Relaxed structures from a DFT study of the reaction H* + H* → H2(g) (recombinative desorption) at facing atoms of two dimer rows (Si-H and Si-H) on H-covered Si(001)-2×1

They can include metastable forms and reference structures, such as a clean host or a free molecule. Learned potentials proposed many of the starting structures, and made any amorphous part.

A slab (H48Si112), relaxed in r2SCAN+rVV10 with the first 64 atoms held:
160
Lattice="15.3748 0 0 0 15.3748 0 0 0 22.5" pbc="T T F"
H 1.922 0.789 6
H 5.766 0.789 6
H 9.609 0.789 6
H 13.453 0.789 6
H 1.922 3.055 6
H 5.766 3.055 6
H 9.609 3.055 6
H 13.453 3.055 6
H 1.922 4.633 6
H 5.766 4.633 6
H 9.609 4.633 6
H 13.453 4.633 6
H 1.922 6.899 6
H 5.766 6.899 6
H 9.609 6.899 6
H 13.453 6.899 6
H 1.922 8.476 6
H 5.766 8.476 6
H 9.609 8.476 6
H 13.453 8.476 6
H 1.922 10.742 6
H 5.766 10.742 6
H 9.609 10.742 6
H 13.453 10.742 6
H 1.922 12.32 6
H 5.766 12.32 6
H 9.609 12.32 6
H 13.453 12.32 6
H 1.922 14.586 6
H 5.766 14.586 6
H 9.609 14.586 6
H 13.453 14.586 6
Si 1.922 1.922 6.968
Si 5.766 1.922 6.968
Si 9.609 1.922 6.968
Si 13.453 1.922 6.968
Si 1.922 5.766 6.968
Si 5.766 5.766 6.968
Si 9.609 5.766 6.968
Si 13.453 5.766 6.968
Si 1.922 9.609 6.968
Si 5.766 9.609 6.968
Si 9.609 9.609 6.968
Si 13.453 9.609 6.968
Si 1.922 13.453 6.968
Si 5.766 13.453 6.968
Si 9.609 13.453 6.968
Si 13.453 13.453 6.968
Si 0 1.922 8.327
Si 3.844 1.922 8.327
Si 7.687 1.922 8.327
Si 11.531 1.922 8.327
Si 0 5.766 8.327
Si 3.844 5.766 8.327
Si 7.687 5.766 8.327
Si 11.531 5.766 8.327
Si 0 9.609 8.327
Si 3.844 9.609 8.327
Si 7.687 9.609 8.327
Si 11.531 9.609 8.327
Si 0 13.453 8.327
Si 3.844 13.453 8.327
Si 7.687 13.453 8.327
Si 11.531 13.453 8.327
Si 3.877 0 9.684
Si 7.655 0 9.684
Si 11.564 0 9.684
Si 15.342 0 9.684
Si 3.877 3.844 9.684
Si 7.654 3.844 9.684
Si 11.564 3.844 9.684
Si 15.342 3.844 9.684
Si 3.877 7.687 9.684
Si 7.654 7.687 9.684
Si 11.564 7.687 9.684
Si 15.342 7.687 9.684
Si 3.877 11.531 9.684
Si 7.655 11.531 9.684
Si 11.564 11.531 9.684
Si 15.342 11.531 9.684
Si 1.922 0 10.958
Si 9.609 0 10.958
Si 1.922 3.844 10.958
Si 9.609 3.844 10.958
Si 1.922 7.687 10.958
Si 9.609 7.687 10.958
Si 1.922 11.531 10.958
Si 9.609 11.531 10.958
Si 5.766 0 11.126
Si 13.453 0 11.126
Si 5.766 3.844 11.126
Si 13.453 3.844 11.126
Si 5.765 7.687 11.126
Si 13.453 7.687 11.126
Si 5.766 11.531 11.126
Si 13.453 11.531 11.126
Si 1.922 1.922 12.274
Si 9.609 1.922 12.274
Si 1.922 5.765 12.274
Si 9.609 5.766 12.273
Si 1.922 9.609 12.273
Si 9.609 9.609 12.274
Si 1.922 13.453 12.274
Si 9.609 13.453 12.274
Si 5.765 1.922 12.527
Si 13.453 1.922 12.527
Si 5.766 5.765 12.527
Si 13.453 5.766 12.527
Si 5.765 9.609 12.527
Si 13.453 9.609 12.527
Si 5.765 13.453 12.527
Si 13.453 13.453 12.527
Si 0.109 1.922 13.767
Si 3.734 1.922 13.767
Si 7.797 1.922 13.767
Si 11.422 1.922 13.767
Si 0.109 5.765 13.767
Si 3.734 5.765 13.767
Si 7.797 5.765 13.767
Si 11.422 5.766 13.767
Si 0.109 9.609 13.767
Si 3.734 9.609 13.767
Si 7.797 9.609 13.767
Si 11.422 9.609 13.767
Si 0.109 13.453 13.767
Si 3.734 13.453 13.767
Si 7.797 13.453 13.767
Si 11.422 13.453 13.767
Si 0.718 0 14.987
Si 3.126 0 14.987
Si 8.405 0 14.987
Si 10.813 0 14.987
Si 0.717 3.844 14.986
Si 3.126 3.844 14.987
Si 8.405 3.844 14.987
Si 10.814 3.844 14.987
Si 0.718 7.687 14.986
Si 3.126 7.687 14.986
Si 8.405 7.687 14.987
Si 10.813 7.687 14.987
Si 0.718 11.531 14.987
Si 3.126 11.531 14.987
Si 8.405 11.531 14.986
Si 10.813 11.531 14.987
H 0.182 0 16.38
H 3.661 0.001 16.381
H 7.87 -0.001 16.381
H 11.349 0 16.381
H 0.182 3.844 16.38
H 3.661 3.844 16.38
H 7.87 3.844 16.381
H 11.349 3.844 16.38
H 0.182 7.687 16.38
H 3.661 7.687 16.38
H 7.87 7.687 16.38
H 11.349 7.687 16.38
H 0.182 11.53 16.381
H 3.662 11.531 16.38
H 7.869 11.531 16.38
H 11.348 11.531 16.38
